Relaxed structures: Pnma SrNbO3(100) on R-3m RbLaSe2(10-14)

3 cells of SrNbO3(100) on 3 of RbLaSe2(10-14), with [01-1] along [20-2-1]; the film is strained by −4.3% and −4.6% in the plane and +4.3% along its normal. The learned potential PET-MAD placed the film on the substrate, for up to three pairs of terminations. DFT then relaxed up to 6 Å on each side of the interface, with the rest of the substrate held and the rest of the film rigid, and the same atoms of each slab alone.

The interface (18 La, 30 Nb, 90 O, 18 Rb, 36 Se and 30 Sr atoms), relaxed in r2SCAN+rVV10:
222
Lattice="0 9.4079 0 -13.3284 0 0 0 0 48" pbc="T T F"
Se -8.885 1.649 7.402
Se -4.442 1.649 7.402
Se 0 1.649 7.402
Rb -11.104 8.343 7.481
Rb -6.662 8.343 7.481
Rb -2.219 8.343 7.481
La -11.109 3.541 7.783
La -6.666 3.541 7.783
La -2.223 3.541 7.783
Se -8.89 5.635 7.79
Se -4.447 5.635 7.79
Se -0.004 5.635 7.79
Se -11.109 3.689 10.686
Se -6.666 3.689 10.686
Se -2.224 3.689 10.686
Rb -8.887 1.017 10.788
Rb -4.444 1.017 10.788
Rb -0.001 1.017 10.788
La -8.889 5.773 10.778
La -4.446 5.773 10.778
La -0.003 5.773 10.778
Se -11.114 7.802 10.976
Se -6.671 7.802 10.976
Se -2.228 7.802 10.976
Se -8.886 5.765 13.818
Se -4.443 5.765 13.818
Se 0 5.765 13.818
Rb -11.107 3.114 14.012
Rb -6.664 3.114 14.012
Rb -2.221 3.114 14.012
La -11.107 7.818 14.012
La -6.664 7.818 14.012
La -2.221 7.818 14.012
Se -8.886 0.463 14.207
Se -4.443 0.463 14.207
Se 0 0.463 14.207
Se -11.107 7.863 17.043
Se -6.664 7.863 17.043
Se -2.221 7.863 17.043
La -8.886 0.508 17.238
La -4.443 0.508 17.238
La 0 0.508 17.238
Rb -8.886 5.212 17.238
Rb -4.443 5.212 17.238
Rb 0 5.212 17.238
Se -11.107 2.561 17.432
Se -6.664 2.561 17.432
Se -2.221 2.561 17.432
Se -8.869 0.536 20.246
Se -0.027 0.536 20.158
Se -4.457 0.559 20.299
La -11.149 2.595 20.426
Rb -2.233 7.26 20.423
La -6.683 2.604 20.477
La -2.195 2.604 20.524
Rb -11.098 7.277 20.486
Rb -6.68 7.266 20.462
Se -4.445 4.598 20.64
Se -8.915 4.62 20.678
Se -13.322 4.647 20.791
Rb -13.251 9.101 23.232
Se -11.238 2.291 23.367
Rb -8.834 9.331 23.523
Rb -4.551 0.22 23.633
Se -1.974 2.331 23.677
La -9.224 4.428 23.737
La -4.554 5.071 23.657
Se -6.709 2.7 23.795
Se -2.115 6.718 23.791
Se -6.971 6.76 23.938
La -13.25 4.599 23.991
Se -10.919 6.887 24.268
O -0.125 0.145 25.937
O -9.066 3.384 25.91
O -7.041 0.053 26.038
O -4.741 6.242 26.048
O -12.847 5.513 26.088
Nb -1.403 1.546 26.174
Nb -7.997 1.761 26.235
Nb -5.993 7.781 26.235
Nb -12.442 7.396 26.422
Sr -11.394 1.734 26.458
Nb -10.79 5.306 26.453
O -2.865 2.835 26.63
Nb -3.652 4.524 26.572
Sr -7.11 4.855 26.64
Sr -2.602 7.847 26.564
O -2.53 5.621 27.7
O -9.309 5.773 27.742
O -11.331 8.542 27.725
O -4.778 8.632 27.726
O -9.234 1.062 27.764
O -0.357 2.331 27.782
O -7.04 2.426 27.792
O -2.271 0.587 27.919
O -11.291 3.9 27.851
O -4.982 4.265 27.921
O -6.83 7.061 27.895
O -0.43 7.385 27.946
Sr -6.935 0.111 28.924
Nb -10.309 0.042 29.139
Nb -3.699 0.042 29.169
O -11.573 1.505 29.215
O -4.652 1.736 29.202
Sr -2.506 3.085 29.168
Nb -12.599 3.169 29.187
Nb -8.164 6.38 29.242
Sr -0.316 0.046 29.334
Sr -9.313 3.182 29.323
Nb -5.966 3.182 29.289
O -7.268 4.65 29.305
O -0.237 4.842 29.278
Sr -11.512 6.33 29.34
Nb -1.49 6.312 29.263
Sr -4.854 6.347 29.406
O -2.798 7.74 29.432
O -8.905 8.158 29.466
O -2.558 5.277 30.622
O -9.461 5.689 30.637
O -11.411 8.485 30.613
O -5.03 8.813 30.618
O -6.973 2.163 30.676
O -0.518 2.501 30.653
O -2.599 0.691 30.801
O -9.453 0.989 30.803
O -11.459 3.8 30.772
O -5.005 4.039 30.838
O -0.515 7.145 30.827
O -6.985 6.86 30.857
Sr -4.837 1.602 32.047
Sr -0.394 4.738 32.047
Sr -9.279 7.874 32.047
O -0.132 0.221 32.126
O -9.017 3.357 32.126
O -4.574 6.493 32.126
Nb -8.133 1.627 32.186
Nb -1.47 1.627 32.185
O -2.81 3.034 32.241
Nb -10.355 4.763 32.185
Nb -3.69 4.763 32.186
O -11.696 6.17 32.241
Nb -12.576 7.899 32.186
Nb -5.912 7.899 32.185
O -7.253 9.306 32.241
Sr -11.431 1.649 32.323
Sr -6.988 4.785 32.323
Sr -2.546 7.921 32.323
O -6.814 2.321 33.556
O -0.375 2.64 33.555
O -2.371 5.457 33.556
O -9.26 5.776 33.555
O -11.257 8.593 33.556
O -4.818 8.912 33.555
O -2.368 0.752 33.777
O -9.263 1.075 33.775
O -11.253 3.888 33.777
O -4.82 4.212 33.775
O -6.811 7.024 33.777
O -0.377 7.348 33.775
O -11.718 1.449 34.911
O -7.275 4.585 34.911
O -2.832 7.721 34.911
Sr -6.985 0.087 34.987
Sr -2.542 3.223 34.987
Sr -11.428 6.359 34.987
Nb -3.679 0.036 35.135
Nb -10.372 0.076 35.134
Nb -12.565 3.172 35.135
Nb -5.929 3.212 35.134
Nb -8.122 6.308 35.135
Nb -1.486 6.348 35.134
Sr -0.391 0.036 35.285
O -4.58 1.785 35.262
Sr -9.277 3.172 35.285
O -0.137 4.921 35.262
Sr -4.834 6.308 35.285
O -9.022 8.057 35.262
O -7.12 2.196 36.394
O -0.597 2.394 36.395
O -2.678 5.332 36.394
O -9.483 5.53 36.395
O -11.563 8.468 36.394
O -5.04 8.666 36.395
O -2.534 0.414 36.739
O -9.631 1.03 36.738
O -11.42 3.55 36.739
O -5.188 4.166 36.738
O -6.977 6.686 36.739
O -0.746 7.302 36.738
O -2.82 3.026 37.672
O -11.706 6.162 37.672
O -7.263 9.297 37.672
Sr -4.827 1.61 37.94
Sr -0.385 4.746 37.94
Sr -9.27 7.882 37.94
O -0.087 0.251 38.074
Nb -8.173 1.603 38.069
Nb -1.503 1.595 38.068
O -8.972 3.387 38.074
Nb -10.389 4.731 38.068
Nb -3.73 4.739 38.069
O -4.529 6.523 38.074
Nb -12.616 7.875 38.069
Nb -5.946 7.867 38.068
Sr -11.454 1.634 38.808
Sr -7.011 4.77 38.808
Sr -2.568 7.906 38.808
O -6.812 2.129 39.291
O -0.56 2.707 39.29
O -2.369 5.265 39.291
O -9.446 5.843 39.29
O -11.255 8.401 39.291
O -5.003 8.979 39.29
O -9.122 0.746 39.478
O -2.633 0.993 39.477
O -4.68 3.882 39.478
O -11.518 4.129 39.477
O -0.237 7.018 39.478
O -7.076 7.265 39.477
Sr -7.029 0.053 40.572
Sr -2.586 3.189 40.572
Sr -11.471 6.325 40.572

The strained slab of Pnma SrNbO3(100) alone (30 Nb, 90 O and 30 Sr atoms), relaxed in r2SCAN+rVV10:
150
Lattice="0 9.4079 0 -13.3284 0 0 0 0 28.8" pbc="T T F"
O -9.241 1.344 6.761
O -11.504 6.256 6.822
O -6.473 6.906 6.769
O -0.275 2.13 6.861
O -3.216 2.741 6.997
O -6.364 0.509 7.137
Sr -11.454 1.491 7.669
Nb -1.704 1.969 7.929
Sr -7.198 4.94 7.888
Nb -7.935 1.243 7.976
Sr -2.516 7.791 8.001
Nb -6.199 8.204 7.974
Nb -3.484 4.246 8.129
Nb -12.323 7.423 8.09
Nb -10.758 5.097 8.155
O -7.227 2.65 9.153
O -5.077 4.333 9.233
O -4.673 8.39 9.196
O -2.408 0.561 9.269
O -11.325 3.589 9.264
O -11.568 8.772 9.3
O -9.283 5.419 9.382
O -2.615 5.486 9.351
O -0.458 7.293 9.392
O -9.214 0.997 9.535
O -6.885 7.016 9.49
O -0.562 2.302 9.578
O -4.753 1.657 10.594
Nb -3.719 0.018 10.724
Nb -5.973 3.159 10.721
Nb -10.398 0.039 10.802
Nb -12.622 3.14 10.798
O -0.176 4.861 10.834
Nb -8.165 6.294 10.848
Nb -1.482 6.289 10.834
O -9.196 7.932 10.84
Sr -0.415 0.028 10.871
Sr -9.269 3.147 10.877
Sr -4.835 6.29 10.887
O -11.659 1.486 11.036
Sr -2.598 3.113 11.005
O -7.185 4.635 11.03
Sr -11.484 6.324 11.014
O -2.738 7.766 10.964
Sr -7.127 9.381 11.01
O -6.974 2.167 12.2
O -11.439 8.467 12.237
O -4.994 8.795 12.201
O -2.608 0.751 12.287
O -0.505 2.567 12.304
O -11.43 3.85 12.304
O -4.895 3.96 12.305
O -2.513 5.317 12.264
O -9.416 5.652 12.273
O -9.395 0.846 12.387
O -7.052 6.978 12.385
O -0.497 7.149 12.377
Sr -4.845 1.587 13.633
Sr -0.402 4.723 13.633
Sr -9.288 7.859 13.633
O -0.14 0.206 13.712
O -9.026 3.342 13.712
O -4.583 6.478 13.712
Nb -8.142 1.612 13.772
Nb -1.478 1.612 13.772
O -2.818 3.019 13.827
Nb -10.364 4.748 13.772
Nb -3.699 4.748 13.772
O -11.704 6.155 13.827
Nb -12.584 7.884 13.772
Nb -5.921 7.884 13.772
O -7.261 9.291 13.827
Sr -11.44 1.634 13.91
Sr -6.997 4.77 13.91
Sr -2.554 7.906 13.91
O -6.823 2.306 15.143
O -0.383 2.625 15.141
O -2.38 5.442 15.143
O -9.269 5.761 15.141
O -11.265 8.578 15.143
O -4.826 8.897 15.141
O -2.376 0.737 15.363
O -9.271 1.06 15.362
O -11.262 3.873 15.363
O -4.828 4.197 15.362
O -6.819 7.009 15.363
O -0.386 7.332 15.362
O -11.726 1.434 16.497
O -7.283 4.57 16.497
O -2.841 7.706 16.497
Sr -6.994 0.072 16.574
Sr -2.551 3.208 16.574
Sr -11.437 6.344 16.574
Nb -3.687 0.021 16.721
Nb -10.381 0.061 16.721
Nb -12.573 3.157 16.721
Nb -5.938 3.197 16.721
Nb -8.13 6.293 16.721
Nb -1.495 6.333 16.721
O -4.588 1.77 16.849
O -0.145 4.906 16.849
O -9.031 8.042 16.849
Sr -0.4 0.021 16.871
Sr -9.286 3.157 16.871
Sr -4.843 6.293 16.871
O -7.129 2.181 17.981
O -0.606 2.379 17.982
O -2.686 5.317 17.981
O -9.491 5.515 17.982
O -11.572 8.453 17.981
O -5.049 8.651 17.982
O -2.543 0.399 18.326
O -9.64 1.015 18.325
O -11.428 3.535 18.326
O -5.197 4.151 18.325
O -6.986 6.671 18.326
O -0.754 7.287 18.325
O -2.829 3.01 19.258
O -11.714 6.146 19.258
O -7.272 9.283 19.258
Sr -4.836 1.595 19.527
Sr -0.393 4.731 19.527
Sr -9.279 7.867 19.527
O -0.095 0.236 19.66
Nb -8.181 1.588 19.656
Nb -1.512 1.58 19.654
O -8.981 3.372 19.66
Nb -10.397 4.716 19.654
Nb -3.739 4.724 19.656
O -4.538 6.508 19.66
Nb -12.624 7.86 19.656
Nb -5.955 7.852 19.654
Sr -11.462 1.619 20.394
Sr -7.019 4.755 20.394
Sr -2.577 7.891 20.394
O -6.821 2.114 20.878
O -0.569 2.692 20.876
O -2.378 5.25 20.878
O -9.454 5.827 20.876
O -11.264 8.386 20.878
O -5.011 8.963 20.876
O -9.131 0.731 21.064
O -2.641 0.978 21.063
O -4.688 3.867 21.064
O -11.527 4.114 21.063
O -0.245 7.003 21.064
O -7.084 7.25 21.063
Sr -7.037 0.038 22.158
Sr -2.594 3.174 22.158
Sr -11.48 6.31 22.158

The interface (18 La, 30 Nb, 90 O, 18 Rb, 36 Se and 30 Sr atoms), relaxed in r2SCAN+rVV10:
222
Lattice="0 9.4079 0 -13.3284 0 0 0 0 46.08" pbc="T T F"
Se -8.885 1.649 6.814
Se -4.442 1.649 6.814
Se 0 1.649 6.814
Rb -11.104 8.343 6.893
Rb -6.662 8.343 6.893
Rb -2.219 8.343 6.893
La -11.109 3.541 7.194
La -6.666 3.541 7.194
La -2.223 3.541 7.194
Se -8.89 5.635 7.201
Se -4.447 5.635 7.201
Se -0.004 5.635 7.201
Se -11.109 3.689 10.098
Se -6.666 3.689 10.098
Se -2.224 3.689 10.098
Rb -8.887 1.017 10.199
Rb -4.444 1.017 10.199
Rb -0.001 1.017 10.199
La -8.889 5.773 10.19
La -4.446 5.773 10.19
La -0.003 5.773 10.19
Se -11.114 7.802 10.387
Se -6.671 7.802 10.387
Se -2.228 7.802 10.387
Se -8.886 5.765 13.229
Se -4.443 5.765 13.229
Se 0 5.765 13.229
Rb -11.107 3.114 13.424
Rb -6.664 3.114 13.424
Rb -2.221 3.114 13.424
La -11.107 7.818 13.424
La -6.664 7.818 13.424
La -2.221 7.818 13.424
Se -8.886 0.463 13.619
Se -4.443 0.463 13.619
Se 0 0.463 13.619
Se -11.107 7.863 16.455
Se -6.664 7.863 16.455
Se -2.221 7.863 16.455
La -8.886 0.508 16.649
La -4.443 0.508 16.649
La 0 0.508 16.649
Rb -8.886 5.212 16.649
Rb -4.443 5.212 16.649
Rb 0 5.212 16.649
Se -11.107 2.561 16.844
Se -6.664 2.561 16.844
Se -2.221 2.561 16.844
Se -8.835 0.524 19.673
Se -13.287 0.553 19.655
Se -4.504 0.568 19.709
Rb -6.577 7.299 19.823
Rb -2.198 7.263 19.784
La -2.205 2.544 19.851
La -11.036 2.634 19.86
Se -13.291 4.584 19.944
Rb -11.179 7.325 19.946
La -6.717 2.665 19.953
Se -4.461 4.587 20.028
Se -8.848 4.809 20.179
Se -10.866 2.682 22.779
Se -2.144 2.383 22.902
La -13.273 4.469 22.945
Se -2.109 6.453 22.91
Rb -8.707 0.044 22.991
La -4.232 4.48 23.085
Rb -4.334 9.296 23.071
Rb -13.29 9.385 23.086
Se -6.948 2.879 23.286
La -9.039 5.153 23.364
Se -11.582 6.699 23.79
Se -6.022 6.514 24.279
O -8.694 7.35 24.866
O -3.511 4.499 25.31
O -12.963 4.228 25.426
O -9.831 4.527 25.432
O -1.039 8.105 25.389
O -5.256 1.317 25.468
O -12.316 1.402 25.472
Sr -10.028 2.155 25.993
O -7.924 0.603 26.142
Sr -1.489 5.726 26.059
Nb -6.692 2.236 26.253
Nb -9.099 8.37 26.342
Nb -11.419 5.277 26.382
Nb -4.702 5.561 26.415
O -3.522 7.178 26.442
Nb -13.313 2.57 26.476
O -5.968 4.008 26.563
Sr -12.303 8.615 26.567
Sr -5.758 8.629 26.573
Nb -2.268 8.767 26.567
O -1.49 1.135 26.714
Sr -3.492 2.494 26.656
Sr -8.022 5.455 26.733
O -10.44 7.013 26.883
O -8.249 2.998 27.721
O -12.816 6.074 27.706
O -3.756 0.021 27.844
O -10.187 0.268 27.829
O -1.258 3.631 27.759
O -5.806 6.459 27.829
O -5.906 1.718 28.066
O -10.37 4.8 28.132
O -3.73 4.79 28.066
O -8.145 7.893 28.096
O -12.68 1.642 28.208
O -1.456 8.06 28.167
Sr -8.055 0.814 29.165
O -12.233 8.455 29.241
O -3.35 2.285 29.283
Sr -12.406 3.922 29.33
Nb -9.107 3.87 29.336
O -7.827 5.346 29.296
Sr -3.604 7.123 29.254
Nb -11.313 0.772 29.358
Nb -4.674 0.831 29.401
Sr -5.739 3.919 29.443
Nb -2.406 3.991 29.362
Nb -0.2 7.008 29.357
Nb -6.894 7.069 29.417
Sr -1.293 0.793 29.533
Sr -10.174 7.008 29.459
O -5.932 8.757 29.459
O -10.383 2.454 29.6
O -1.623 5.727 29.649
O -10.024 0.047 30.749
O -7.968 2.919 30.723
O -1.122 3.233 30.741
O -12.431 6.064 30.755
O -5.577 6.358 30.77
O -3.558 9.232 30.762
O -12.444 1.342 30.965
O -5.549 1.665 30.967
O -3.559 4.478 30.965
O -9.992 4.801 30.967
O -8.001 7.614 30.965
O -1.107 7.937 30.967
Sr -10.169 2.334 32.198
Sr -1.283 5.47 32.198
Sr -5.726 8.606 32.198
O -1.548 0.952 32.282
Nb -6.872 2.359 32.336
Nb -0.208 2.358 32.336
O -5.991 4.088 32.282
Nb -11.314 5.495 32.336
Nb -4.65 5.494 32.336
O -10.434 7.223 32.282
Nb -9.093 8.63 32.336
Nb -2.429 8.631 32.336
O -7.755 0.628 32.385
O -12.198 3.764 32.385
O -3.313 6.9 32.385
Sr -3.574 2.383 32.477
Sr -8.017 5.519 32.477
Sr -12.46 8.655 32.477
O -10.185 0.236 33.709
O -8.195 3.047 33.707
O -1.299 3.372 33.709
O -12.638 6.183 33.707
O -5.742 6.508 33.709
O -3.752 9.319 33.707
O -12.635 1.483 33.925
O -5.746 1.804 33.926
O -3.75 4.619 33.925
O -10.189 4.94 33.926
O -8.193 7.755 33.925
O -1.303 8.076 33.926
Sr -7.996 0.801 35.149
Sr -12.438 3.937 35.149
Sr -3.553 7.073 35.149
O -10.384 2.486 35.205
O -1.498 5.622 35.205
O -5.941 8.758 35.205
Nb -11.309 0.803 35.29
Nb -4.659 0.784 35.289
Nb -9.102 3.92 35.289
Nb -2.424 3.939 35.29
Nb -6.866 7.075 35.29
Nb -0.217 7.056 35.289
O -3.397 2.258 35.351
O -7.84 5.394 35.351
O -12.283 8.53 35.351
Sr -1.276 0.757 35.621
Sr -5.718 3.893 35.621
Sr -10.161 7.029 35.621
O -9.978 0.056 36.561
O -7.957 2.918 36.56
O -1.093 3.192 36.561
O -12.399 6.054 36.56
O -5.535 6.328 36.561
O -3.514 9.19 36.56
O -12.322 1.544 36.889
O -5.708 1.48 36.885
O -10.15 4.616 36.885
O -3.437 4.68 36.889
O -7.88 7.816 36.889
O -1.265 7.752 36.885
Sr -10.171 2.33 38.009
Sr -1.285 5.466 38.009
Sr -5.728 8.602 38.009
O -1.34 0.803 38.097
O -5.782 3.939 38.097
O -10.225 7.075 38.097
Nb -7.116 2.168 38.288
Sr -3.5 2.321 38.287
Nb -0.121 2.638 38.287
Nb -11.559 5.304 38.288
Sr -7.942 5.457 38.287
Nb -4.564 5.774 38.287
Nb -2.674 8.44 38.288
Sr -12.385 8.593 38.287
Nb -9.007 8.91 38.287
O -7.444 0.398 39.152
O -11.887 3.534 39.152
O -3.001 6.67 39.152
O -3.813 0.095 39.262
O -10.385 0.224 39.264
O -8.255 3.231 39.262
O -1.499 3.36 39.264
O -12.698 6.367 39.262
O -5.942 6.496 39.264

The strained slab of Pnma SrNbO3(100) alone (30 Nb, 90 O and 30 Sr atoms), relaxed in r2SCAN+rVV10:
150
Lattice="0 9.4079 0 -13.3284 0 0 0 0 28" pbc="T T F"
O -7.778 7.637 7.032
O -1.04 7.764 7.046
O -5.395 1.544 7.137
O -3.541 4.414 7.071
O -10.11 4.464 7.133
O -12.111 1.476 7.153
O -12.953 4.242 7.272
O -6.417 4.305 7.325
Sr -9.88 2.164 7.771
Sr -1.554 5.518 7.887
Sr -5.698 8.626 7.88
Nb -6.564 2.524 8.147
Nb -11.467 5.174 8.143
Nb -4.844 5.175 8.107
O -3.578 7.071 8.122
Nb -8.979 8.48 8.142
O -1.351 0.921 8.227
Nb -13.241 2.506 8.157
O -10.406 7.128 8.174
Nb -2.269 8.57 8.156
Sr -12.369 8.667 8.191
O -7.811 0.734 8.251
Sr -3.353 2.296 8.303
Sr -8.245 5.529 8.261
O -8.135 3.207 9.441
O -12.798 6.104 9.447
O -5.929 6.377 9.41
O -10.23 0.255 9.493
O -1.272 3.494 9.473
O -3.763 9.405 9.485
O -3.743 4.781 9.814
O -12.683 1.609 9.9
O -5.863 1.832 9.911
O -10.315 4.966 9.87
O -8.273 7.857 9.89
O -1.457 8.053 9.853
Sr -8.006 0.839 10.841
Sr -3.64 7.093 10.815
O -12.241 8.467 10.939
O -3.298 2.223 11.006
Sr -12.407 3.911 11.049
Nb -11.301 0.78 11.054
Nb -4.641 0.799 11.075
Nb -9.092 3.926 11.07
Nb -2.413 3.959 11.07
O -7.805 5.367 11.108
Nb -0.22 7.035 11.08
Nb -6.886 7.058 11.089
O -5.936 8.746 11.099
Sr -1.281 0.767 11.212
O -10.356 2.47 11.189
Sr -10.2 7.046 11.23
Sr -5.72 3.928 11.258
O -1.584 5.691 11.29
O -10.005 0.064 12.449
O -7.975 2.918 12.439
O -12.426 6.066 12.449
O -5.543 6.369 12.442
O -3.55 9.188 12.449
O -1.111 3.232 12.451
O -12.43 1.335 12.665
O -5.535 1.658 12.667
O -3.544 4.471 12.665
O -9.978 4.794 12.667
O -7.987 7.607 12.665
O -1.092 7.93 12.667
Sr -10.155 2.328 13.898
Sr -1.269 5.464 13.898
Sr -5.712 8.6 13.898
O -1.534 0.945 13.982
Nb -6.857 2.352 14.036
Nb -0.193 2.352 14.036
O -5.977 4.081 13.982
Nb -11.3 5.488 14.036
Nb -4.636 5.487 14.036
O -10.419 7.217 13.982
Nb -9.079 8.623 14.036
Nb -2.414 8.624 14.036
O -7.741 0.622 14.085
O -12.184 3.758 14.085
O -3.298 6.894 14.085
Sr -3.56 2.376 14.177
Sr -8.003 5.512 14.177
Sr -12.446 8.648 14.177
O -10.171 0.229 15.409
O -8.181 3.04 15.407
O -1.285 3.365 15.409
O -12.624 6.176 15.407
O -5.728 6.501 15.409
O -3.738 9.312 15.407
O -12.621 1.476 15.626
O -5.732 1.797 15.627
O -3.736 4.612 15.626
O -10.175 4.933 15.627
O -8.178 7.748 15.626
O -1.289 8.069 15.627
Sr -7.981 0.795 16.849
Sr -12.424 3.931 16.849
Sr -3.538 7.067 16.849
O -10.369 2.479 16.905
O -1.484 5.615 16.905
O -5.927 8.752 16.905
Nb -11.295 0.796 16.99
Nb -4.645 0.777 16.989
Nb -9.088 3.913 16.989
Nb -2.409 3.932 16.99
Nb -0.202 7.049 16.989
Nb -6.852 7.068 16.99
O -3.383 2.251 17.051
O -7.826 5.387 17.051
O -12.268 8.523 17.051
Sr -1.261 0.75 17.321
Sr -5.704 3.886 17.321
Sr -10.147 7.022 17.321
O -9.964 0.049 18.262
O -7.942 2.911 18.26
O -1.078 3.185 18.262
O -12.385 6.047 18.26
O -5.521 6.321 18.262
O -3.499 9.183 18.26
O -12.308 1.538 18.589
O -5.693 1.473 18.585
O -10.136 4.609 18.585
O -3.422 4.673 18.589
O -1.251 7.745 18.585
O -7.865 7.809 18.589
Sr -10.157 2.324 19.709
Sr -1.271 5.46 19.709
Sr -5.714 8.596 19.709
O -1.325 0.797 19.797
O -5.768 3.933 19.797
O -10.211 7.069 19.797
Nb -7.102 2.162 19.988
Sr -3.485 2.314 19.987
Nb -0.107 2.631 19.987
Nb -11.545 5.298 19.988
Sr -7.928 5.45 19.987
Nb -4.55 5.767 19.987
Nb -2.659 8.434 19.988
Sr -12.371 8.586 19.987
Nb -8.992 8.903 19.987
O -7.43 0.392 20.852
O -11.872 3.527 20.852
O -2.987 6.663 20.852
O -3.798 0.088 20.962
O -10.371 0.217 20.964
O -8.241 3.224 20.962
O -1.485 3.353 20.964
O -12.684 6.36 20.962
O -5.928 6.489 20.964
